Relaxed crystal structures

Sn3P4 (P-43m), relaxed in r2SCAN+rVV10:
{"group": "P-43m", "cell": {"a": 5.582}, "sites": [["Sn", "3c", 0, 0.5, 0.5], ["P", "4e", 0.2171, 0.2171, 0.2171]]}

CdSnP2 (P-4m2), relaxed in r2SCAN+rVV10:
{"group": "P-4m2", "cell": {"a": 4.097, "c": 5.989}, "sites": [["Cd", "1a", 0, 0, 0], ["Sn", "1c", 0.5, 0.5, 0.5], ["P", "2g", 0, 0.5, 0.2514]]}

SnP (Pnnm), relaxed in r2SCAN+rVV10:
{"group": "Pnnm", "cell": {"a": 4.414, "b": 10.53, "c": 3.97}, "sites": [["Sn", "4g", 0.1136, 0.1304, 0], ["P", "4g", 0.987, 0.3711, 0]]}

CdP2 (Cmc21), relaxed in r2SCAN+rVV10:
{"group": "Cmc2_1", "cell": {"a": 11.871, "b": 6.916, "c": 6.412}, "sites": [["Cd", "8b", 0.1603, 0.3471, 0.989], ["P", "4a", 0, 0.1484, 0.4671], ["P", "4a", 0, 0.1423, 0.8253], ["P", "8b", 0.1502, 0.2987, 0.3816]]}
